Relaxed structures: C2/m CuAl(001) on P4/nmm ThOS(001)

2 cells of CuAl(001) on 3 of ThOS(001), with [010] along [100]; the film is strained by −0.3% and −2.4% in the plane and +1.0% along its normal. The learned potential PET-MAD placed the film on the substrate, for up to three pairs of terminations. DFT then relaxed up to 6 Å on each side of the interface, with the rest of the substrate held and the rest of the film rigid, and the same atoms of each slab alone.

The interface (30 Al, 30 Cu, 24 O, 24 S and 24 Th atoms), relaxed in r2SCAN+rVV10:
132
Lattice="3.9669 0 0 0 11.9007 0 0 0 56" pbc="T T F"
S 1.977 0.004 6.778
S 1.977 3.97 6.778
S 1.977 7.937 6.778
Th 3.966 1.981 7.908
Th 3.966 5.948 7.908
Th 3.966 9.915 7.908
O 0.002 0 9.238
O 1.986 1.984 9.239
O 0.002 3.967 9.238
O 1.986 5.951 9.239
O 0.002 7.934 9.238
O 1.986 9.918 9.239
Th 1.984 0.002 10.579
Th 1.984 3.968 10.579
Th 1.984 7.935 10.579
S 0 1.983 11.666
S 0 5.95 11.666
S 0 9.917 11.666
S 1.983 0 13.542
S 1.983 3.967 13.542
S 1.983 7.934 13.542
Th 0 1.983 14.629
Th 0 5.95 14.629
Th 0 9.917 14.629
O 0 0 15.98
O 1.983 1.983 15.98
O 0 3.967 15.98
O 1.983 5.95 15.98
O 0 7.934 15.98
O 1.983 9.917 15.98
Th 1.983 0 17.331
Th 1.983 3.967 17.331
Th 1.983 7.934 17.331
S 0 1.983 18.419
S 0 5.95 18.419
S 0 9.917 18.419
S 1.983 0 20.295
S 1.983 3.967 20.295
S 1.983 7.934 20.295
Th 0 1.983 21.382
Th 0 5.95 21.382
Th 0 9.917 21.382
O 0 0 22.733
O 1.983 1.983 22.733
O 0 3.967 22.733
O 1.983 5.95 22.733
O 0 7.934 22.733
O 1.983 9.917 22.733
Th 1.983 0 24.084
Th 1.983 3.967 24.084
Th 1.983 7.934 24.084
S 0 1.983 25.172
S 0 5.95 25.172
S 0 9.917 25.172
S 1.983 0 27.048
S 1.983 3.967 27.048
S 1.983 7.934 27.048
Th 0.032 1.97 28.087
Th 0.003 5.937 28.109
Th 0.019 9.896 28.12
O 2.052 1.943 29.442
O 0.021 3.95 29.411
O 1.976 5.964 29.483
O 0.005 7.905 29.549
O 2.019 9.882 29.506
O 0.04 11.86 29.477
Th 2.032 0.001 30.792
Th 2.005 3.939 30.768
Th 1.987 7.892 30.851
S 0.174 1.954 31.875
S 3.911 5.786 31.962
S 0.079 9.935 31.958
Cu 1.309 2.775 33.744
Cu 3.289 4.493 33.795
Cu 3.306 8.748 33.809
Cu 1.296 10.394 33.878
Al 1.358 0.572 35.016
Al 3.316 6.556 35.039
Al 3.293 2.519 35.15
Al 1.345 8.389 35.139
Al 1.317 4.623 35.38
Al 3.287 10.547 35.52
Cu 1.331 2.366 36.746
Cu 3.327 0.73 36.753
Cu 1.344 6.668 36.764
Cu 3.322 8.295 36.842
Al 1.345 0.023 38
Al 3.325 5.954 38.043
Al 3.318 3.052 38.079
Cu 1.339 4.506 38.055
Al 1.345 9.035 38.104
Cu 3.33 10.473 38.113
Cu 3.325 0.769 39.357
Cu 1.342 6.72 39.357
Cu 1.341 2.369 39.452
Cu 3.324 8.32 39.452
Al 1.342 4.472 40.674
Al 3.325 10.422 40.674
Al 1.342 0.506 40.915
Al 3.325 6.456 40.915
Al 3.323 2.486 41.157
Al 1.339 8.436 41.157
Cu 3.326 4.59 42.376
Cu 1.342 10.54 42.376
Cu 3.325 0.24 42.472
Cu 1.342 6.191 42.472
Cu 3.326 2.45 43.747
Al 1.342 3.883 43.725
Cu 1.342 8.4 43.747
Al 3.326 9.834 43.725
Al 1.341 1.018 43.768
Al 3.325 6.969 43.768
Cu 3.325 4.649 45.028
Cu 1.342 10.599 45.028
Cu 3.324 0.3 45.082
Cu 1.34 6.251 45.082
Al 3.324 2.405 46.292
Al 1.341 8.355 46.292
Al 1.343 4.377 46.549
Al 3.326 10.327 46.549
Al 1.34 0.425 46.8
Al 3.323 6.375 46.8
Cu 1.341 2.536 48.071
Cu 3.325 4.085 48.142
Cu 3.325 8.486 48.071
Cu 1.342 10.035 48.142
Al 3.325 1.729 49.192
Al 1.341 7.679 49.192
Cu 1.34 0.334 49.305
Al 1.341 4.87 49.326
Cu 3.324 6.284 49.305
Al 3.325 10.82 49.326

The strained slab of C2/m CuAl(001) alone (30 Al and 30 Cu atoms), relaxed in r2SCAN+rVV10:
60
Lattice="3.9669 0 0 0 11.9007 0 0 0 28.8" pbc="T T F"
Cu 1.471 2.7 6.688
Cu 3.455 4.286 6.747
Cu 3.454 8.65 6.688
Cu 1.471 10.236 6.747
Al 1.471 0.462 7.839
Al 3.454 6.412 7.839
Al 3.454 2.264 7.915
Al 1.471 8.215 7.915
Al 1.471 4.528 8.256
Al 3.454 10.478 8.256
Cu 3.455 0.612 9.589
Cu 1.471 2.258 9.591
Cu 1.472 6.562 9.589
Cu 3.455 8.208 9.591
Al 3.455 5.847 10.829
Al 1.472 11.797 10.829
Al 3.455 2.956 10.889
Cu 1.472 4.399 10.891
Al 1.471 8.906 10.889
Cu 3.455 10.35 10.891
Cu 3.456 0.652 12.152
Cu 1.471 2.252 12.247
Cu 1.472 6.602 12.152
Cu 3.455 8.202 12.247
Al 1.472 4.354 13.47
Al 3.455 10.305 13.47
Al 1.472 0.388 13.71
Al 3.456 6.339 13.71
Al 3.453 2.368 13.953
Al 1.47 8.319 13.953
Cu 3.456 4.472 15.172
Cu 1.473 10.422 15.172
Cu 3.455 0.123 15.268
Cu 1.472 6.073 15.268
Cu 3.456 2.333 16.543
Al 1.473 3.766 16.521
Cu 1.473 8.283 16.543
Al 3.456 9.716 16.521
Al 1.472 0.901 16.564
Al 3.455 6.851 16.564
Cu 3.455 4.531 17.824
Cu 1.472 10.481 17.824
Cu 3.454 0.183 17.878
Cu 1.47 6.133 17.878
Al 3.454 2.287 19.088
Al 1.471 8.237 19.088
Al 1.473 4.259 19.345
Al 3.457 10.21 19.345
Al 1.47 0.307 19.596
Al 3.454 6.258 19.596
Cu 1.472 2.418 20.866
Cu 3.455 3.967 20.938
Cu 3.455 8.369 20.866
Cu 1.472 9.917 20.938
Al 3.455 1.611 21.987
Al 1.472 7.561 21.987
Cu 1.471 0.216 22.1
Al 1.472 4.752 22.122
Cu 3.454 6.167 22.1
Al 3.455 10.703 22.122

The interface (30 Al, 30 Cu, 24 O, 24 S and 24 Th atoms), relaxed in r2SCAN+rVV10:
132
Lattice="3.9669 0 0 0 11.9007 0 0 0 56" pbc="T T F"
S 1.977 0.004 6.905
S 1.977 3.97 6.905
S 1.977 7.937 6.905
Th 3.966 1.981 8.034
Th 3.966 5.948 8.034
Th 3.966 9.915 8.034
O 0.002 0 9.364
O 1.986 1.984 9.365
O 0.002 3.967 9.364
O 1.986 5.951 9.365
O 0.002 7.934 9.364
O 1.986 9.918 9.365
Th 1.984 0.002 10.706
Th 1.984 3.968 10.706
Th 1.984 7.935 10.706
S 0 1.983 11.792
S 0 5.95 11.792
S 0 9.917 11.792
S 1.983 0 13.668
S 1.983 3.967 13.668
S 1.983 7.934 13.668
Th 0 1.983 14.756
Th 0 5.95 14.756
Th 0 9.917 14.756
O 0 0 16.107
O 1.983 1.983 16.107
O 0 3.967 16.107
O 1.983 5.95 16.107
O 0 7.934 16.107
O 1.983 9.917 16.107
Th 1.983 0 17.458
Th 1.983 3.967 17.458
Th 1.983 7.934 17.458
S 0 1.983 18.545
S 0 5.95 18.545
S 0 9.917 18.545
S 1.983 0 20.422
S 1.983 3.967 20.422
S 1.983 7.934 20.422
Th 0 1.983 21.509
Th 0 5.95 21.509
Th 0 9.917 21.509
O 0 0 22.86
O 1.983 1.983 22.86
O 0 3.967 22.86
O 1.983 5.95 22.86
O 0 7.934 22.86
O 1.983 9.917 22.86
Th 1.983 0 24.211
Th 1.983 3.967 24.211
Th 1.983 7.934 24.211
S 0 1.983 25.298
S 0 5.95 25.298
S 0 9.917 25.298
S 1.983 0 27.174
S 1.983 3.967 27.174
S 1.983 7.934 27.174
Th 0.002 1.99 28.198
Th 0.001 5.942 28.203
Th 3.966 9.916 28.166
O 0 0.003 29.584
O 1.988 2.002 29.625
O 1.988 5.927 29.63
O 3.966 7.933 29.583
O 1.982 9.917 29.556
O 0.003 3.959 29.656
Th 1.988 3.959 30.937
Th 1.982 7.966 30.863
Th 1.982 11.869 30.86
S 0.016 1.924 32.136
S 0.011 5.991 32.112
S 3.961 9.919 32.077
Cu 3.925 0.021 33.563
Cu 1.943 6.222 33.644
Cu 3.924 7.849 33.608
Cu 1.94 1.657 33.729
Cu 1.947 3.954 34.883
Al 1.949 11.316 34.937
Al 3.927 2.564 35.032
Al 3.928 5.351 34.965
Al 1.95 8.445 34.968
Cu 3.934 9.893 35.1
Cu 3.934 0.211 36.196
Cu 1.947 6.112 36.212
Cu 1.946 1.817 36.288
Cu 3.934 7.728 36.283
Al 1.95 3.9 37.508
Al 3.933 9.821 37.584
Al 1.95 11.817 37.737
Al 3.932 5.883 37.784
Al 3.933 1.933 38.021
Al 1.95 7.878 37.983
Cu 3.934 4.023 39.233
Cu 1.95 9.973 39.233
Cu 1.95 5.624 39.33
Cu 3.933 11.574 39.33
Al 1.949 0.452 40.626
Cu 3.934 1.883 40.605
Al 1.95 3.317 40.583
Al 3.933 6.402 40.626
Cu 1.95 7.834 40.605
Al 3.934 9.267 40.583
Cu 3.933 4.094 41.879
Cu 1.95 10.045 41.879
Cu 1.949 5.695 41.974
Cu 3.932 11.645 41.974
Al 3.933 1.847 43.196
Al 1.95 7.797 43.196
Al 1.95 3.831 43.437
Al 3.933 9.781 43.437
Al 3.931 5.811 43.679
Al 1.947 11.761 43.679
Cu 1.95 1.96 44.894
Cu 3.933 7.91 44.894
Cu 3.932 3.567 44.952
Cu 1.949 9.518 44.952
Al 3.933 1.252 46.249
Cu 3.931 5.755 46.209
Al 1.949 7.203 46.249
Cu 1.948 11.706 46.209
Al 1.949 4.315 46.284
Al 3.933 10.265 46.284
Cu 1.95 1.99 47.552
Cu 3.933 3.594 47.599
Cu 3.933 7.94 47.552
Cu 1.949 9.544 47.599
Al 3.928 5.773 48.775
Al 1.945 11.724 48.775
Al 3.932 1.706 49.217
Al 1.946 3.852 49.22
Al 1.948 7.656 49.217
Al 3.93 9.803 49.22

The strained slab of C2/m CuAl(001) alone (30 Al and 30 Cu atoms), relaxed in r2SCAN+rVV10:
60
Lattice="3.9669 0 0 0 11.9007 0 0 0 28.8" pbc="T T F"
Cu 3.941 0.301 6.63
Cu 1.957 6.252 6.63
Cu 1.957 1.68 6.661
Cu 3.941 7.63 6.662
Al 3.941 5.373 7.73
Al 1.957 11.324 7.73
Al 3.941 2.521 7.773
Al 1.957 8.471 7.773
Cu 1.957 3.954 7.927
Cu 3.941 9.905 7.927
Cu 3.941 0.171 9.181
Cu 1.957 1.808 9.237
Cu 1.957 6.122 9.181
Cu 3.941 7.758 9.238
Al 1.958 3.873 10.465
Al 3.941 9.824 10.465
Al 3.941 5.835 10.635
Al 1.957 11.786 10.636
Al 3.941 1.936 10.893
Al 1.957 7.887 10.893
Cu 3.942 4.005 12.138
Cu 1.958 9.955 12.138
Cu 1.958 5.606 12.235
Cu 3.941 11.556 12.235
Al 1.957 0.434 13.531
Cu 3.941 1.865 13.51
Al 1.958 3.299 13.487
Al 3.941 6.384 13.531
Cu 1.958 7.816 13.51
Al 3.941 9.249 13.487
Cu 3.941 4.076 14.784
Cu 1.958 10.027 14.784
Cu 1.957 5.676 14.878
Cu 3.94 11.627 14.878
Al 3.941 1.829 16.101
Al 1.957 7.779 16.101
Al 1.958 3.813 16.342
Al 3.941 9.763 16.342
Al 3.938 5.793 16.584
Al 1.955 11.743 16.584
Cu 1.957 1.942 17.799
Cu 3.941 7.892 17.799
Cu 3.94 3.549 17.857
Cu 1.957 9.5 17.857
Cu 3.939 5.737 19.114
Cu 1.956 11.688 19.114
Al 3.94 1.234 19.154
Al 1.957 4.297 19.189
Al 1.957 7.185 19.154
Al 3.941 10.247 19.189
Cu 1.957 1.972 20.457
Cu 3.94 3.576 20.504
Cu 3.941 7.922 20.457
Cu 1.957 9.526 20.504
Al 3.936 5.755 21.68
Al 1.953 11.706 21.68
Al 3.94 1.688 22.122
Al 1.954 3.834 22.125
Al 1.956 7.638 22.122
Al 3.938 9.785 22.125

The interface (30 Al, 30 Cu, 24 O, 24 S and 24 Th atoms), relaxed in r2SCAN+rVV10:
132
Lattice="3.9669 0 0 0 11.9007 0 0 0 56" pbc="T T F"
S 1.977 0.004 6.503
S 1.977 3.97 6.503
S 1.977 7.937 6.503
Th 3.966 1.981 7.632
Th 3.966 5.948 7.632
Th 3.966 9.915 7.632
O 0.002 0 8.962
O 1.986 1.984 8.963
O 0.002 3.967 8.962
O 1.986 5.951 8.963
O 0.002 7.934 8.962
O 1.986 9.918 8.963
Th 1.984 0.002 10.303
Th 1.984 3.968 10.303
Th 1.984 7.935 10.303
S 0 1.983 11.39
S 0 5.95 11.39
S 0 9.917 11.39
S 1.983 0 13.267
S 1.983 3.967 13.267
S 1.983 7.934 13.267
Th 0 1.983 14.354
Th 0 5.95 14.354
Th 0 9.917 14.354
O 0 0 15.705
O 1.983 1.983 15.705
O 0 3.967 15.705
O 1.983 5.95 15.705
O 0 7.934 15.705
O 1.983 9.917 15.705
Th 1.983 0 17.056
Th 1.983 3.967 17.056
Th 1.983 7.934 17.056
S 0 1.983 18.143
S 0 5.95 18.143
S 0 9.917 18.143
S 1.983 0 20.019
S 1.983 3.967 20.019
S 1.983 7.934 20.019
Th 0 1.983 21.107
Th 0 5.95 21.107
Th 0 9.917 21.107
O 0 0 22.458
O 1.983 1.983 22.458
O 0 3.967 22.458
O 1.983 5.95 22.458
O 0 7.934 22.458
O 1.983 9.917 22.458
Th 1.983 0 23.809
Th 1.983 3.967 23.809
Th 1.983 7.934 23.809
S 0 1.983 24.896
S 0 5.95 24.896
S 0 9.917 24.896
S 1.983 0 26.773
S 1.983 3.967 26.773
S 1.983 7.934 26.773
Th 0 1.99 27.832
Th 0 5.938 27.798
Th 0 9.934 27.784
O 0 0.015 29.212
O 1.983 2.007 29.233
O 1.983 5.941 29.209
O 0 7.928 29.155
O 1.983 9.92 29.17
O 0 3.977 29.251
Th 1.983 7.959 30.437
Th 1.983 11.883 30.525
Th 1.983 3.973 30.554
S 0 9.854 31.62
S 3.966 1.963 31.698
S 3.966 6.059 31.659
Al 3.965 5.488 33.915
Cu 3.964 10.053 33.938
Al 3.965 2.575 33.963
Al 1.981 11.685 33.961
Cu 1.981 4.054 34.206
Al 1.981 8.795 34.568
Cu 3.964 0.317 35.314
Cu 1.981 6.238 35.261
Cu 1.981 1.911 35.362
Cu 3.964 7.781 35.369
Al 3.964 9.927 36.523
Al 1.981 3.946 36.679
Al 1.981 0.001 36.818
Al 3.964 5.895 36.813
Al 3.964 2.01 37.115
Al 1.981 7.894 37.157
Cu 1.981 10.025 38.322
Cu 3.964 4.082 38.358
Cu 1.981 5.696 38.42
Cu 3.964 11.634 38.367
Al 1.98 0.497 39.71
Cu 3.965 1.928 39.688
Al 1.981 3.362 39.666
Al 3.964 6.447 39.71
Cu 1.981 7.879 39.688
Al 3.965 9.312 39.666
Cu 3.965 4.139 40.962
Cu 1.981 10.09 40.962
Cu 1.98 5.74 41.057
Cu 3.963 11.69 41.057
Al 3.964 1.892 42.28
Al 1.981 7.842 42.28
Al 1.981 3.876 42.52
Al 3.964 9.826 42.52
Al 3.962 5.856 42.763
Al 1.978 11.806 42.763
Cu 1.982 2.01 43.982
Cu 3.965 7.96 43.982
Cu 3.964 3.611 44.078
Cu 1.981 9.561 44.078
Al 3.965 1.295 45.321
Cu 3.963 5.814 45.334
Al 1.981 7.245 45.321
Cu 1.979 11.765 45.334
Al 1.981 4.381 45.376
Al 3.964 10.331 45.376
Cu 1.98 2.036 46.612
Cu 3.963 3.651 46.636
Cu 3.964 7.986 46.612
Cu 1.979 9.601 46.636
Al 3.96 5.717 47.935
Al 1.977 11.667 47.935
Al 3.964 1.937 48.264
Al 1.98 7.888 48.264
Al 1.978 3.799 48.38
Al 3.961 9.749 48.38
Cu 1.978 5.9 49.485
Cu 3.962 11.85 49.485
Cu 1.98 1.572 49.553
Cu 3.963 7.522 49.553

The strained slab of C2/m CuAl(001) alone (30 Al and 30 Cu atoms), relaxed in r2SCAN+rVV10:
60
Lattice="3.9669 0 0 0 11.9007 0 0 0 28.8" pbc="T T F"
Cu 1.979 4.069 6.711
Al 3.963 5.475 6.673
Cu 3.963 10.02 6.711
Al 1.979 11.426 6.673
Al 3.963 2.685 6.823
Al 1.979 8.636 6.823
Cu 3.963 0.311 7.818
Cu 1.979 6.262 7.818
Cu 1.979 1.874 7.909
Cu 3.963 7.824 7.909
Al 1.98 3.971 9.19
Al 3.963 9.921 9.19
Al 1.98 0.015 9.427
Al 3.963 5.966 9.427
Al 3.963 1.99 9.69
Al 1.979 7.94 9.69
Cu 3.964 4.086 10.903
Cu 1.98 10.036 10.903
Cu 1.98 5.708 10.972
Cu 3.964 11.658 10.972
Al 1.981 3.385 12.235
Al 3.965 9.336 12.235
Al 1.98 0.521 12.279
Cu 3.965 1.952 12.257
Al 3.964 6.471 12.279
Cu 1.981 7.902 12.257
Cu 3.965 4.163 13.532
Cu 1.981 10.114 13.532
Cu 1.98 5.763 13.626
Cu 3.963 11.714 13.626
Al 3.964 1.916 14.849
Al 1.981 7.866 14.849
Al 1.981 3.9 15.089
Al 3.964 9.85 15.089
Al 3.962 5.88 15.332
Al 1.978 11.83 15.332
Cu 1.982 2.033 16.551
Cu 3.964 3.634 16.647
Cu 3.965 7.984 16.551
Cu 1.981 9.585 16.647
Al 3.965 1.319 17.89
Al 1.981 4.404 17.945
Cu 3.963 5.838 17.903
Al 1.981 7.269 17.89
Al 3.964 10.355 17.945
Cu 1.979 11.789 17.903
Cu 1.98 2.06 19.181
Cu 3.963 3.675 19.205
Cu 3.964 8.01 19.181
Cu 1.979 9.625 19.205
Al 3.96 5.741 20.504
Al 1.977 11.691 20.504
Al 3.964 1.961 20.833
Al 1.98 7.912 20.833
Al 1.978 3.822 20.949
Al 3.961 9.773 20.949
Cu 1.98 1.595 22.122
Cu 1.978 5.923 22.054
Cu 3.963 7.546 22.122
Cu 3.962 11.874 22.054
